Relaxed surfaces of GeI2Ca3 (C2/m)

Miller indices refer to the conventional cell with roughly a = 7.7 Å, b = 13.3 Å, c = 7.7 Å, beta = 109.5°. A slab's termination, or an adsorbate's site, needn't be the most stable one. Unless it was free, the lattice is the bulk crystal's, which may come from another functional.

A (010) slab with CO added as an adsorbate (CCa12Ge4I8O), relaxed in r2SCAN+rVV10 with the first 16 atoms held:
26
Lattice="7.7894 0 0 2.6055 7.4908 0 0 0 26.7659" pbc="T T F"
Ge 3.895 0 6.43
Ca 6.134 1.633 6.529
Ca 4.26 5.858 6.529
I 1.303 3.745 6.791
I 0 0 8.712
Ca 2.844 1.527 8.664
Ca 7.551 5.964 8.664
I 5.197 3.745 8.848
I 1.303 3.745 10.891
Ge 3.895 0 10.966
Ca 6.338 1.529 11.332
Ca 4.056 5.961 11.332
Ca 2.444 1.529 12.934
Ca 7.951 5.961 12.934
Ge 0 0 13.299
I 5.197 3.745 13.374
I 9.06 3.746 14.996
Ca 6.788 1.547 15.491
Ca 3.656 6.027 15.701
I 3.786 0.395 15.813
I 5.674 3.884 17.511
Ca 2.612 3.158 17.682
C 2.408 5.605 17.793
Ge 7.607 0.057 17.944
Ca 7.742 6.236 18.24
O 9.33 4.811 18.517
